Relaxed structures from a DFT study of a vacancy of Se beside a vacancy of Se in the same plane in free-standing monolayer 2H-WSe2

They can include metastable forms and reference structures, such as a clean host or a free molecule. Learned potentials proposed many of the starting structures, and made any amorphous part.

A slab (Se70W36, charge +2), relaxed in r2SCAN+rVV10:
106
Lattice="19.7951 0 0 -9.8975 17.143 0 0 0 19" pbc="T T F"
Se -0.038 1.857 7.664
Se -1.708 4.751 7.661
Se 3.293 1.905 7.841
Se -0.001 7.611 7.842
Se 16.538 1.927 7.857
Se 1.6 4.733 7.875
Se 4.928 4.778 7.941
Se 14.829 4.784 7.878
Se -3.338 7.631 7.854
Se 3.304 7.591 7.942
Se -4.964 10.479 7.949
Se -1.648 10.488 7.933
Se -6.603 13.316 7.949
Se -8.257 16.149 7.856
Se -4.937 16.183 7.932
Se 8.26 16.162 7.88
Se 6.583 1.92 7.98
Se 9.901 1.916 7.997
Se 13.222 1.92 7.982
Se 8.23 4.763 8.007
Se 11.532 4.764 7.993
Se 6.578 7.606 8.015
Se 9.873 7.61 8.006
Se 13.167 7.616 7.963
Se 1.657 10.453 7.98
Se 4.943 10.458 8.008
Se 8.229 10.458 8.007
Se 11.527 10.463 7.98
Se -3.294 13.335 7.955
Se 0.016 13.34 7.975
Se 3.313 13.329 7.998
Se 6.594 13.318 7.994
Se 9.882 13.308 7.964
Se -1.635 16.198 7.975
Se 1.666 16.198 7.99
Se 4.977 16.203 7.983
W 1.475 2.739 9.42
W -1.478 2.957 9.373
W -0.19 5.619 9.42
W -3.241 5.698 9.448
W 3.253 0.025 9.537
W 0.015 0.056 9.45
W -1.65 8.516 9.537
W 6.583 0 9.621
W 13.229 0.017 9.644
W 16.593 0.075 9.578
W 4.852 2.867 9.599
W 14.96 2.901 9.577
W 3.243 5.68 9.558
W 13.226 5.709 9.623
W 1.612 8.482 9.599
W 14.85 8.555 9.597
W -3.303 11.417 9.61
W -0.006 11.414 9.621
W 13.189 11.422 9.63
W -4.96 14.286 9.611
W -1.65 14.284 9.633
W 8.259 14.312 9.625
W 11.536 14.294 9.598
W 9.907 0.007 9.654
W 8.231 2.857 9.66
W 11.569 2.867 9.655
W 6.555 5.693 9.671
W 9.887 5.709 9.674
W 4.91 8.543 9.671
W 8.231 8.56 9.68
W 11.539 8.565 9.653
W 3.292 11.412 9.661
W 6.59 11.421 9.675
W 9.889 11.422 9.653
W 1.662 14.288 9.655
W 4.97 14.298 9.657
Se 3.1 1.929 11.187
Se 16.769 2.062 11.176
Se 0.323 3.993 11.244
Se 14.993 4.785 11.218
Se -0.078 7.431 11.187
Se -3.251 7.531 11.194
Se -1.656 10.408 11.249
Se -5.01 16.217 11.249
Se -8.298 16.274 11.195
Se 8.342 16.304 11.221
Se 6.518 1.91 11.28
Se 9.905 1.909 11.321
Se 13.301 1.948 11.278
Se 4.823 4.733 11.281
Se 8.222 4.749 11.334
Se 11.583 4.765 11.315
Se 3.213 7.522 11.281
Se 6.564 7.598 11.338
Se 9.898 7.613 11.338
Se 13.223 7.611 11.29
Se 1.615 10.402 11.281
Se -4.939 10.454 11.278
Se 4.926 10.458 11.335
Se 8.245 10.476 11.339
Se 11.552 10.477 11.315
Se -6.611 13.349 11.278
Se -3.312 13.325 11.282
Se -0.004 13.317 11.3
Se 3.308 13.336 11.322
Se 6.62 13.361 11.317
Se 9.905 13.357 11.291
Se -1.665 16.193 11.3
Se 1.675 16.204 11.317
Se 5.039 16.258 11.278

A slab (Se70W36, charge +2, net moment 2 μB), relaxed in r2SCAN+rVV10:
106
Lattice="19.7951 0 0 -9.8975 17.143 0 0 0 19" pbc="T T F"
Se -0.044 1.873 7.643
Se -1.699 4.741 7.643
Se 16.507 1.912 7.813
Se 1.605 4.737 7.849
Se 3.268 1.916 7.877
Se 14.84 4.776 7.902
Se -3.336 7.596 7.887
Se -0.006 7.588 7.877
Se -1.66 10.477 7.936
Se -8.287 16.172 7.887
Se -4.954 16.182 7.936
Se 8.256 16.179 7.902
Se 6.579 1.913 7.976
Se 9.889 1.911 8.002
Se 13.202 1.913 7.965
Se 4.904 4.763 7.987
Se 8.218 4.762 8.021
Se 11.529 4.76 7.992
Se 3.277 7.581 7.987
Se 6.567 7.602 8.027
Se 9.867 7.606 8.022
Se 13.166 7.608 7.972
Se -4.974 10.466 7.961
Se 1.646 10.457 7.976
Se 4.934 10.451 8.021
Se 8.221 10.457 8.022
Se 11.518 10.46 7.998
Se -6.621 13.318 7.961
Se -3.309 13.328 7.963
Se 0.001 13.332 7.979
Se 3.3 13.324 8.002
Se 6.587 13.319 7.992
Se 9.871 13.313 7.972
Se -1.651 16.194 7.979
Se 1.654 16.194 7.988
Se 4.958 16.192 7.965
W -1.557 2.911 9.324
W 1.457 2.775 9.433
W -0.168 5.59 9.433
W 3.247 0.015 9.549
W -0.006 0.138 9.472
W -3.183 5.641 9.472
W -1.664 8.52 9.549
W 6.568 -0.001 9.628
W 13.222 0.015 9.638
W 16.557 0.064 9.562
W 4.882 2.846 9.617
W 14.931 2.879 9.562
W 3.197 5.656 9.627
W 13.212 5.705 9.631
W 1.606 8.521 9.617
W 14.841 8.544 9.611
W -3.311 11.408 9.618
W -0.017 11.404 9.628
W 13.181 11.42 9.642
W -4.973 14.287 9.619
W -1.662 14.279 9.636
W 8.246 14.305 9.631
W 11.52 14.296 9.611
W 8.219 2.848 9.668
W 11.566 2.86 9.655
W 6.544 5.693 9.684
W 9.889 5.7 9.682
W 4.902 8.536 9.684
W 8.219 8.555 9.694
W 11.539 8.557 9.668
W 3.277 11.41 9.668
W 6.581 11.429 9.682
W 9.88 11.43 9.668
W 1.646 14.288 9.655
W 4.96 14.302 9.655
W 0 17.14 9.655
Se 3.099 1.913 11.19
Se 16.764 2.06 11.155
Se 1.326 4.576 11.175
Se 14.998 4.758 11.22
Se -0.094 7.443 11.19
Se -3.248 7.5 11.205
Se -8.327 16.295 11.205
Se 8.319 16.325 11.22
Se 6.527 1.894 11.304
Se 9.901 1.903 11.321
Se 13.291 1.937 11.278
Se 4.838 4.718 11.314
Se 8.216 4.744 11.343
Se 11.582 4.752 11.327
Se 3.205 7.546 11.314
Se 9.891 7.606 11.349
Se 13.221 7.596 11.309
Se -4.946 10.445 11.291
Se -1.668 10.406 11.261
Se 1.604 10.421 11.304
Se 4.917 10.459 11.343
Se 8.233 10.478 11.349
Se 11.543 10.475 11.327
Se -3.324 13.32 11.287
Se -0.016 13.313 11.303
Se 3.299 13.339 11.321
Se -6.625 13.353 11.291
Se 6.607 13.37 11.327
Se 9.889 13.367 11.309
Se -5.019 16.211 11.261
Se -1.676 16.188 11.303
Se 1.671 16.204 11.314
Se 5.023 16.257 11.278
Se 6.552 7.593 11.357

A slab (Se70W36, charge +2), relaxed in r2SCAN+rVV10:
106
Lattice="19.7951 0 0 -9.8975 17.143 0 0 0 19" pbc="T T F"
Se -1.669 4.82 7.663
Se 1.671 4.82 7.663
Se 3.296 1.911 7.84
Se 16.5 1.911 7.84
Se 6.61 1.9 7.932
Se 13.186 1.9 7.932
Se 0.001 1.964 7.873
Se 4.98 4.792 7.854
Se 8.26 4.777 7.949
Se 11.537 4.777 7.949
Se 14.816 4.792 7.854
Se -3.327 7.625 7.879
Se 0.001 7.574 7.858
Se 3.328 7.625 7.879
Se -8.273 16.203 7.941
Se 8.274 16.203 7.941
Se 9.898 1.902 7.954
Se 6.612 7.648 7.962
Se 9.898 7.645 7.979
Se 13.184 7.648 7.962
Se -1.651 10.449 7.982
Se 1.652 10.449 7.982
Se -4.958 10.49 7.993
Se 4.959 10.49 7.993
Se 8.254 10.505 8.005
Se 11.542 10.505 8.005
Se -3.308 13.327 7.997
Se 0.001 13.318 7.99
Se 3.309 13.327 7.997
Se -6.609 13.351 8.007
Se 6.611 13.351 8.007
Se 9.898 13.36 8.014
Se -4.97 16.198 7.979
Se -1.65 16.176 7.974
Se 1.651 16.176 7.974
Se 4.972 16.198 7.979
W -1.662 3.068 9.419
W 1.664 3.069 9.419
W 0.001 5.518 9.374
W -3.257 5.674 9.449
W 3.258 5.674 9.449
W 4.903 2.887 9.536
W 14.893 2.887 9.537
W 6.59 0.016 9.62
W 9.898 0.004 9.632
W 13.206 0.016 9.62
W 0.001 0.069 9.557
W 3.242 0.08 9.598
W 16.554 0.08 9.598
W 8.242 2.868 9.61
W 11.555 2.868 9.61
W 6.584 5.722 9.597
W 9.898 5.726 9.629
W 13.212 5.722 9.597
W -1.632 8.454 9.577
W 1.633 8.454 9.577
W -4.93 8.551 9.623
W 4.932 8.551 9.623
W 0.001 11.395 9.643
W 8.249 8.584 9.652
W 11.548 8.584 9.652
W -6.599 11.443 9.673
W -3.298 11.407 9.655
W 3.299 11.407 9.655
W 6.6 11.443 9.673
W 9.898 11.451 9.679
W -8.252 14.336 9.67
W -4.957 14.302 9.66
W -1.652 14.276 9.654
W 1.653 14.276 9.654
W 4.959 14.302 9.66
W 8.253 14.336 9.67
Se 6.544 1.947 11.249
Se 13.252 1.947 11.249
Se 3.177 2.068 11.186
Se 16.619 2.067 11.186
Se 0.001 3.439 11.244
Se 4.85 4.766 11.194
Se 14.946 4.766 11.194
Se 0.001 7.307 11.176
Se -3.247 7.482 11.219
Se 3.248 7.482 11.219
Se 9.898 1.922 11.282
Se 8.227 4.767 11.277
Se 11.57 4.767 11.277
Se 6.58 7.603 11.29
Se 9.898 7.617 11.314
Se 13.216 7.603 11.29
Se -4.934 10.446 11.315
Se -1.635 10.367 11.278
Se 1.636 10.367 11.278
Se 4.935 10.446 11.315
Se 8.245 10.481 11.337
Se 11.551 10.481 11.337
Se -3.3 13.327 11.32
Se 0.001 13.307 11.316
Se 3.301 13.327 11.32
Se -6.601 13.365 11.334
Se 6.602 13.365 11.333
Se 9.898 13.376 11.337
Se -1.66 16.205 11.299
Se 1.661 16.205 11.299
Se -8.287 16.316 11.28
Se -4.994 16.26 11.279
Se 4.995 16.26 11.279
Se 8.288 16.316 11.28

A slab (Se70W36, charge +2, net moment 4 μB), relaxed in r2SCAN+rVV10:
106
Lattice="19.7951 0 0 -9.8975 17.143 0 0 0 19" pbc="T T F"
Se -1.72 4.747 7.639
Se -0.064 1.866 7.65
Se 16.475 1.89 7.842
Se 3.271 1.941 7.939
Se 4.976 4.743 7.929
Se 14.827 4.78 7.911
Se -3.32 7.621 7.912
Se 0.02 7.578 7.931
Se 3.299 7.651 7.927
Se -8.254 16.172 7.912
Se 8.252 16.167 7.918
Se 6.592 1.906 8.01
Se 9.892 1.908 8.03
Se 13.192 1.903 7.99
Se 1.604 4.729 7.951
Se 8.251 4.763 8.03
Se 11.539 4.761 8.011
Se 6.598 7.617 8.02
Se 9.897 7.619 8.034
Se 13.191 7.62 7.998
Se -4.952 10.48 8.009
Se -1.644 10.467 7.993
Se 1.649 10.471 8.007
Se 4.953 10.477 8.029
Se 8.249 10.474 8.033
Se 11.543 10.473 8.025
Se -6.595 13.327 8.009
Se -3.3 13.331 8.016
Se 0.001 13.333 8.029
Se 3.3 13.327 8.03
Se 6.594 13.326 8.01
Se 9.897 13.328 7.998
Se -4.952 16.198 7.993
Se -1.649 16.19 8.029
Se 1.645 16.188 8.021
Se 4.945 16.185 7.988
W -1.537 2.948 9.345
W 0.019 0.105 9.488
W 1.352 2.736 9.485
W -0.241 5.517 9.471
W -3.207 5.669 9.486
W 3.349 5.743 9.541
W 3.247 0.046 9.601
W 16.544 0.048 9.584
W 4.91 2.877 9.645
W 14.92 2.878 9.58
W -1.633 8.497 9.598
W 1.649 8.529 9.641
W 6.577 0.009 9.678
W 9.902 0.004 9.694
W 13.214 0.007 9.664
W 8.228 2.857 9.691
W 11.567 2.861 9.679
W 6.563 5.702 9.673
W 9.906 5.713 9.696
W 13.216 5.71 9.652
W 4.923 8.547 9.671
W -4.933 8.552 9.65
W 8.241 8.566 9.698
W 11.562 8.565 9.691
W -3.29 11.411 9.673
W -0.001 11.403 9.676
W 3.29 11.41 9.689
W 6.603 11.436 9.695
W 9.901 11.443 9.691
W 13.193 11.425 9.683
W -8.254 14.308 9.65
W -4.958 14.3 9.673
W -1.66 14.279 9.69
W 1.655 14.287 9.693
W 4.964 14.301 9.678
W 8.254 14.301 9.651
Se 3.086 2.004 11.223
Se 16.718 2.032 11.162
Se 14.991 4.759 11.23
Se -0.015 7.38 11.215
Se -3.233 7.497 11.24
Se -8.317 16.305 11.245
Se 8.322 16.314 11.228
Se 6.541 1.914 11.339
Se 13.285 1.936 11.3
Se 0.014 3.818 11.324
Se 4.845 4.756 11.313
Se 11.585 4.758 11.346
Se 3.244 7.534 11.31
Se 6.572 7.604 11.346
Se 13.232 7.599 11.335
Se -1.642 10.389 11.309
Se 1.63 10.421 11.338
Se -4.933 10.45 11.334
Se 4.941 10.455 11.349
Se -3.314 13.323 11.345
Se -0.003 13.314 11.349
Se -6.612 13.358 11.334
Se 6.614 13.367 11.346
Se 9.899 13.373 11.334
Se -5.017 16.236 11.311
Se -1.666 16.195 11.35
Se 5.017 16.248 11.304
Se 9.905 1.916 11.352
Se 8.226 4.764 11.35
Se 9.904 7.617 11.361
Se 8.251 10.482 11.361
Se 11.552 10.478 11.356
Se 3.313 13.332 11.351
Se 1.673 16.203 11.352

A slab (Se70W36, charge +2), relaxed in r2SCAN+rVV10:
106
Lattice="19.7951 0 0 -9.8975 17.143 0 0 0 19" pbc="T T F"
Se -0.029 1.884 7.639
Se -1.684 4.751 7.639
Se 16.519 1.919 7.817
Se 1.625 4.746 7.837
Se 3.292 1.923 7.879
Se 14.857 4.789 7.91
Se -3.323 7.601 7.891
Se 0.009 7.604 7.876
Se -1.637 10.488 7.936
Se -8.275 16.18 7.893
Se -4.935 16.196 7.934
Se 8.277 16.19 7.91
Se 6.595 1.919 7.977
Se 9.906 1.926 8.005
Se 13.221 1.919 7.965
Se 4.921 4.78 7.99
Se 8.24 4.77 8.024
Se 11.542 4.766 7.998
Se 3.301 7.589 7.991
Se 6.582 7.609 8.031
Se 9.883 7.621 8.027
Se 13.188 7.615 7.975
Se -4.959 10.48 7.963
Se 1.661 10.465 7.977
Se 4.949 10.467 8.025
Se 8.243 10.466 8.026
Se 11.53 10.467 8.002
Se -6.6 13.327 7.964
Se -3.295 13.335 7.964
Se 0.018 13.347 7.981
Se 3.322 13.333 8.004
Se 6.6 13.326 7.999
Se 9.886 13.329 7.976
Se -1.629 16.202 7.981
Se 1.668 16.2 7.994
Se 4.972 16.207 7.967
W -1.541 2.922 9.321
W 1.473 2.788 9.424
W -0.146 5.599 9.421
W 3.262 0.016 9.55
W 0.011 0.161 9.481
W -3.158 5.647 9.481
W -1.657 8.53 9.548
W 6.591 0.005 9.63
W 13.235 0.026 9.642
W 16.575 0.066 9.566
W 4.904 2.863 9.618
W 14.942 2.892 9.566
W 3.202 5.66 9.625
W 13.222 5.713 9.636
W 1.628 8.527 9.618
W -4.936 8.562 9.614
W -3.288 11.413 9.619
W 0.004 11.422 9.63
W 13.19 11.426 9.645
W -8.253 14.302 9.615
W -4.954 14.306 9.62
W -1.652 14.286 9.638
W 8.258 14.313 9.636
W 9.914 0.016 9.658
W 8.231 2.855 9.671
W 11.59 2.862 9.658
W 6.567 5.698 9.687
W 9.905 5.718 9.687
W 4.922 8.553 9.687
W 8.23 8.563 9.699
W 11.564 8.562 9.673
W 3.286 11.419 9.671
W 6.605 11.433 9.687
W 9.898 11.449 9.673
W 1.67 14.29 9.658
W 4.975 14.32 9.659
Se 3.119 1.923 11.182
Se 16.778 2.069 11.152
Se 1.328 4.577 11.171
Se 15.014 4.77 11.223
Se -3.234 7.509 11.208
Se -0.078 7.453 11.182
Se -8.31 16.303 11.208
Se 8.339 16.337 11.225
Se 6.54 1.9 11.307
Se 9.917 1.918 11.325
Se 13.311 1.944 11.285
Se 4.851 4.734 11.313
Se 8.237 4.751 11.346
Se 11.595 4.758 11.33
Se 3.226 7.552 11.313
Se 13.245 7.605 11.313
Se -1.644 10.415 11.262
Se 1.617 10.426 11.307
Se -4.929 10.461 11.293
Se 4.931 10.474 11.346
Se 11.557 10.482 11.33
Se -3.311 13.326 11.289
Se -0.001 13.327 11.305
Se 3.321 13.347 11.326
Se -6.601 13.362 11.293
Se 6.619 13.377 11.33
Se 9.906 13.384 11.314
Se -5 16.226 11.264
Se -1.655 16.196 11.305
Se 1.684 16.209 11.315
Se 5.038 16.272 11.283
Se 6.565 7.599 11.361
Se 9.907 7.621 11.353
Se 8.254 10.487 11.354

A slab (Se70W36), relaxed in r2SCAN+rVV10:
106
Lattice="19.7951 0 0 -9.8975 17.143 0 0 0 19" pbc="T T F"
Se -0.027 1.883 7.646
Se -1.683 4.751 7.646
Se 16.524 1.922 7.817
Se 3.285 1.926 7.88
Se 1.622 4.748 7.851
Se 14.854 4.788 7.901
Se -3.321 7.607 7.886
Se 0.01 7.598 7.88
Se -1.644 10.489 7.937
Se -8.271 16.18 7.886
Se -4.937 16.191 7.937
Se 8.273 16.186 7.902
Se 6.595 1.922 7.979
Se 9.905 1.92 8.002
Se 13.217 1.922 7.968
Se 4.922 4.775 7.993
Se 8.234 4.771 8.022
Se 11.543 4.77 7.998
Se 3.296 7.591 7.993
Se 6.585 7.613 8.03
Se 9.881 7.616 8.022
Se 13.177 7.62 7.974
Se -4.958 10.475 7.962
Se 1.662 10.466 7.979
Se 4.949 10.462 8.022
Se 8.236 10.465 8.023
Se 11.534 10.47 7.999
Se -6.606 13.328 7.962
Se -3.293 13.338 7.963
Se 0.017 13.342 7.98
Se 3.315 13.334 8.003
Se 6.603 13.328 7.998
Se 9.887 13.318 7.975
Se -1.635 16.203 7.98
Se 1.669 16.203 7.991
Se 4.973 16.201 7.968
W -1.541 2.921 9.326
W 1.474 2.787 9.432
W -0.15 5.6 9.432
W 3.262 0.022 9.548
W 0.009 0.143 9.469
W -3.172 5.652 9.468
W -1.65 8.531 9.548
W 6.586 0.008 9.627
W 13.238 0.025 9.637
W 16.576 0.072 9.561
W 4.896 2.857 9.617
W 14.948 2.892 9.56
W 3.208 5.663 9.627
W 13.233 5.716 9.628
W 1.622 8.528 9.617
W -4.938 8.55 9.609
W -6.597 11.431 9.64
W -3.297 11.419 9.616
W 0 11.416 9.627
W -8.262 14.308 9.609
W -4.957 14.295 9.616
W -1.646 14.289 9.635
W 8.267 14.318 9.629
W 9.911 0.009 9.654
W 8.237 2.857 9.667
W 11.579 2.867 9.654
W 6.564 5.703 9.684
W 9.901 5.711 9.682
W 4.921 8.549 9.684
W 8.236 8.566 9.695
W 11.55 8.568 9.666
W 3.293 11.422 9.667
W 6.596 11.435 9.683
W 9.895 11.435 9.667
W 1.663 14.295 9.654
W 4.973 14.31 9.654
Se 3.117 1.921 11.186
Se 16.778 2.069 11.152
Se 1.342 4.586 11.172
Se 15.013 4.769 11.216
Se -3.233 7.511 11.201
Se -0.078 7.456 11.186
Se -8.31 16.304 11.201
Se 8.336 16.334 11.217
Se 6.543 1.903 11.299
Se 9.917 1.912 11.319
Se 13.307 1.947 11.273
Se 4.855 4.73 11.309
Se 8.233 4.752 11.341
Se 11.598 4.763 11.32
Se 3.224 7.556 11.309
Se 9.907 7.616 11.347
Se 13.235 7.608 11.303
Se -1.652 10.417 11.256
Se 1.619 10.432 11.299
Se -4.93 10.453 11.285
Se 4.931 10.47 11.341
Se 8.249 10.487 11.347
Se 11.56 10.485 11.323
Se -3.308 13.33 11.282
Se -0.001 13.324 11.299
Se 3.314 13.349 11.319
Se -6.61 13.363 11.285
Se 6.624 13.379 11.32
Se 9.906 13.374 11.303
Se -5.002 16.22 11.256
Se -1.66 16.196 11.299
Se 1.685 16.212 11.309
Se 5.039 16.267 11.273
Se 6.57 7.604 11.354

A slab (Se70W36, charge +1, net moment 1 μB), relaxed in r2SCAN+rVV10:
106
Lattice="19.7951 0 0 -9.8975 17.143 0 0 0 19" pbc="T T F"
Se -0.028 1.883 7.641
Se -1.683 4.752 7.641
Se 16.522 1.92 7.816
Se 1.624 4.747 7.843
Se 3.289 1.924 7.879
Se 14.855 4.788 7.905
Se -3.322 7.604 7.888
Se 0.01 7.602 7.877
Se -1.64 10.488 7.936
Se -8.272 16.179 7.888
Se -4.935 16.193 7.935
Se 8.275 16.187 7.905
Se 6.595 1.921 7.979
Se 9.905 1.923 8.005
Se 13.219 1.921 7.967
Se 4.922 4.777 7.992
Se 8.237 4.77 8.025
Se 11.542 4.768 7.999
Se 3.299 7.59 7.992
Se 6.584 7.611 8.032
Se 9.881 7.618 8.026
Se 13.182 7.617 7.975
Se -4.959 10.477 7.962
Se 1.662 10.466 7.979
Se 4.949 10.464 8.025
Se 8.239 10.465 8.026
Se 11.531 10.467 8.001
Se -6.603 13.326 7.963
Se -3.294 13.337 7.964
Se 0.018 13.344 7.981
Se 3.319 13.333 8.004
Se 6.602 13.326 7.999
Se 9.887 13.322 7.975
Se -1.632 16.203 7.981
Se 1.669 16.202 7.994
Se 4.972 16.203 7.968
W -1.541 2.922 9.321
W 1.474 2.787 9.427
W -0.148 5.599 9.426
W 3.263 0.019 9.548
W 0.011 0.151 9.473
W -3.164 5.649 9.473
W -1.653 8.531 9.547
W 6.588 0.006 9.629
W 13.237 0.026 9.639
W 16.576 0.069 9.562
W 4.9 2.86 9.618
W 14.945 2.892 9.563
W 3.205 5.661 9.626
W 13.227 5.715 9.632
W 1.625 8.528 9.617
W -4.937 8.555 9.611
W -3.292 11.416 9.617
W 0.001 11.419 9.629
W 13.194 11.428 9.643
W -8.258 14.304 9.611
W -4.955 14.3 9.618
W -1.649 14.288 9.637
W 8.263 14.315 9.632
W 9.912 0.012 9.657
W 8.234 2.856 9.67
W 11.584 2.865 9.657
W 6.565 5.701 9.687
W 9.903 5.714 9.686
W 4.921 8.55 9.686
W 8.233 8.564 9.698
W 11.556 8.565 9.671
W 3.29 11.42 9.67
W 6.6 11.434 9.686
W 9.896 11.441 9.671
W 1.667 14.292 9.657
W 4.974 14.315 9.657
Se 3.118 1.921 11.183
Se 16.779 2.069 11.15
Se 1.335 4.581 11.171
Se 15.014 4.769 11.219
Se -3.233 7.509 11.204
Se -0.079 7.454 11.183
Se -8.31 16.303 11.203
Se 8.338 16.336 11.22
Se 6.541 1.901 11.303
Se 9.917 1.915 11.323
Se 13.31 1.946 11.279
Se 4.853 4.731 11.311
Se 8.235 4.751 11.345
Se 11.597 4.76 11.326
Se 3.224 7.554 11.311
Se 13.24 7.606 11.309
Se -1.648 10.416 11.259
Se 1.618 10.429 11.303
Se -4.929 10.456 11.288
Se 4.931 10.471 11.344
Se 11.559 10.483 11.327
Se -3.31 13.328 11.285
Se -0.001 13.325 11.303
Se 3.317 13.348 11.324
Se -6.606 13.362 11.288
Se 6.622 13.378 11.326
Se 9.906 13.379 11.309
Se -5.002 16.223 11.26
Se -1.657 16.196 11.303
Se 1.685 16.211 11.312
Se 5.039 16.269 11.278
Se 6.567 7.601 11.359
Se 9.907 7.618 11.352
Se 8.252 10.487 11.352

A slab (Se70W36), relaxed in HSE06:
106
Lattice="19.7233 0 0 -9.8616 17.0809 0 0 0 19" pbc="T T F"
Se -0.028 1.876 7.655
Se -1.676 4.733 7.657
Se 16.465 1.915 7.817
Se 1.62 4.731 7.848
Se 3.275 1.919 7.879
Se 14.801 4.771 7.9
Se -3.308 7.577 7.885
Se 0.013 7.57 7.878
Se -1.637 10.45 7.935
Se -8.24 16.121 7.885
Se -4.917 16.132 7.935
Se 8.245 16.126 7.899
Se 6.572 1.915 7.977
Se 9.869 1.913 7.999
Se 13.168 1.914 7.965
Se 4.907 4.758 7.99
Se 8.206 4.754 8.019
Se 11.503 4.753 7.995
Se 3.287 7.564 7.99
Se 6.563 7.585 8.026
Se 9.847 7.588 8.02
Se 13.131 7.591 7.973
Se -4.94 10.436 7.96
Se 1.658 10.428 7.976
Se 4.933 10.423 8.018
Se 8.208 10.427 8.019
Se 11.493 10.431 7.996
Se -6.581 13.279 7.96
Se -3.28 13.289 7.96
Se 0.017 13.292 7.976
Se 3.304 13.284 7.998
Se 6.58 13.278 7.994
Se 9.853 13.269 7.972
Se -1.628 16.143 7.977
Se 1.663 16.143 7.987
Se 4.954 16.141 7.964
W -1.539 2.907 9.327
W 1.477 2.78 9.428
W -0.141 5.583 9.429
W 3.252 0.021 9.543
W 0.008 0.137 9.465
W -3.164 5.633 9.467
W -1.642 8.499 9.543
W 6.564 0.007 9.621
W 9.876 0.008 9.647
W 13.189 0.023 9.629
W 16.515 0.068 9.555
W 4.881 2.848 9.612
W 11.537 2.856 9.648
W 14.892 2.881 9.556
W 3.2 5.643 9.622
W 13.186 5.695 9.624
W -4.919 8.518 9.604
W 1.619 8.497 9.611
W -6.572 11.388 9.635
W -3.283 11.377 9.61
W 0.001 11.374 9.62
W -4.937 14.243 9.61
W -1.64 14.236 9.629
W 1.658 14.242 9.647
W -8.232 14.256 9.604
W 4.955 14.257 9.647
W 8.238 14.264 9.622
W 8.209 2.847 9.661
W 6.543 5.684 9.677
W 9.866 5.691 9.676
W 4.906 8.518 9.677
W 8.208 8.535 9.688
W 11.509 8.536 9.661
W 3.283 11.379 9.66
W 6.574 11.393 9.675
W 9.86 11.392 9.661
Se 16.706 2.053 11.148
Se 3.11 1.913 11.179
Se 1.35 4.575 11.164
Se 14.956 4.749 11.211
Se -0.076 7.431 11.179
Se -3.22 7.485 11.195
Se -1.645 10.379 11.247
Se -8.278 16.244 11.194
Se -4.982 16.16 11.248
Se 8.304 16.27 11.209
Se 6.522 1.895 11.289
Se 9.881 1.904 11.309
Se 13.257 1.938 11.264
Se 4.842 4.714 11.3
Se 8.204 4.735 11.331
Se 11.556 4.746 11.311
Se 3.216 7.531 11.3
Se 6.548 7.577 11.345
Se 9.872 7.588 11.338
Se 13.188 7.58 11.295
Se -4.911 10.415 11.276
Se 1.615 10.394 11.289
Se 4.916 10.432 11.331
Se 8.22 10.449 11.337
Se 11.519 10.446 11.314
Se -6.585 13.314 11.276
Se -3.295 13.28 11.273
Se 0 13.274 11.29
Se 3.303 13.299 11.309
Se 6.601 13.329 11.31
Se 9.871 13.324 11.295
Se -1.653 16.137 11.29
Se 1.679 16.152 11.298
Se 5.02 16.205 11.263

A slab (Se70W36, charge -1, net moment 1 μB), relaxed in r2SCAN+rVV10:
106
Lattice="19.7951 0 0 -9.8975 17.143 0 0 0 19" pbc="T T F"
Se -0.02 1.852 7.634
Se -1.709 4.774 7.634
Se 3.293 1.915 7.878
Se 16.554 1.94 7.851
Se 1.605 4.736 7.868
Se 14.834 4.788 7.898
Se -3.331 7.643 7.865
Se 0.005 7.607 7.879
Se -1.64 10.502 7.933
Se -8.246 16.154 7.868
Se -4.921 16.186 7.932
Se 8.267 16.17 7.901
Se 6.598 1.921 7.987
Se 9.909 1.922 8.013
Se 13.227 1.926 7.976
Se 4.906 4.769 8.009
Se 8.225 4.768 8.036
Se 11.535 4.77 8.005
Se 3.283 7.579 8.009
Se 6.573 7.605 8.047
Se 9.871 7.612 8.033
Se 13.168 7.623 7.975
Se -4.961 10.484 7.958
Se 1.663 10.469 7.987
Se 4.942 10.454 8.037
Se 8.228 10.458 8.034
Se 11.529 10.467 8.001
Se -6.599 13.321 7.959
Se -3.285 13.342 7.961
Se 0.026 13.348 7.985
Se 3.32 13.336 8.014
Se 6.599 13.321 8.007
Se 9.886 13.309 7.976
Se -1.624 16.206 7.985
Se 1.68 16.208 8.002
Se 4.983 16.208 7.976
W -1.457 2.971 9.324
W 0.049 0.105 9.448
W 1.469 2.733 9.436
W -0.196 5.612 9.435
W -3.19 5.707 9.444
W 3.275 0.005 9.541
W -1.659 8.547 9.54
W 6.594 0.004 9.63
W 13.248 0.03 9.648
W 16.588 0.067 9.567
W 4.894 2.845 9.623
W 14.949 2.905 9.566
W 3.187 5.65 9.638
W 13.225 5.722 9.628
W 1.611 8.531 9.623
W -4.941 8.561 9.603
W -6.597 11.431 9.64
W -3.295 11.425 9.613
W 0 11.423 9.63
W -8.254 14.299 9.604
W -4.95 14.292 9.613
W -1.641 14.291 9.638
W 8.268 14.308 9.63
W 9.917 0.01 9.662
W 8.238 2.853 9.677
W 11.585 2.868 9.663
W 6.552 5.695 9.698
W 9.894 5.708 9.693
W 4.909 8.542 9.699
W 8.228 8.561 9.707
W 11.545 8.568 9.67
W 3.29 11.423 9.678
W 6.591 11.43 9.694
W 9.893 11.429 9.671
W 1.668 14.299 9.663
W 4.976 14.315 9.664
Se 16.821 2.094 11.131
Se 3.117 1.897 11.191
Se 1.292 4.553 11.171
Se 15.02 4.79 11.208
Se -3.238 7.531 11.202
Se -0.098 7.462 11.188
Se -8.293 16.29 11.203
Se 8.36 16.329 11.209
Se 6.543 1.896 11.306
Se 9.922 1.912 11.328
Se 13.319 1.955 11.282
Se 4.837 4.717 11.319
Se 11.599 4.765 11.327
Se 3.203 7.546 11.319
Se 13.235 7.613 11.301
Se -1.655 10.425 11.254
Se 1.613 10.434 11.307
Se -4.929 10.458 11.282
Se 11.561 10.485 11.325
Se -3.304 13.331 11.282
Se 0.001 13.327 11.305
Se -6.605 13.361 11.282
Se 3.317 13.352 11.328
Se 6.627 13.378 11.328
Se 9.911 13.371 11.303
Se -4.995 16.212 11.255
Se -1.655 16.196 11.304
Se 1.694 16.217 11.317
Se 5.053 16.274 11.282
Se 8.226 4.747 11.352
Se 6.56 7.597 11.366
Se 9.904 7.615 11.354
Se 4.925 10.466 11.352
Se 8.246 10.485 11.355
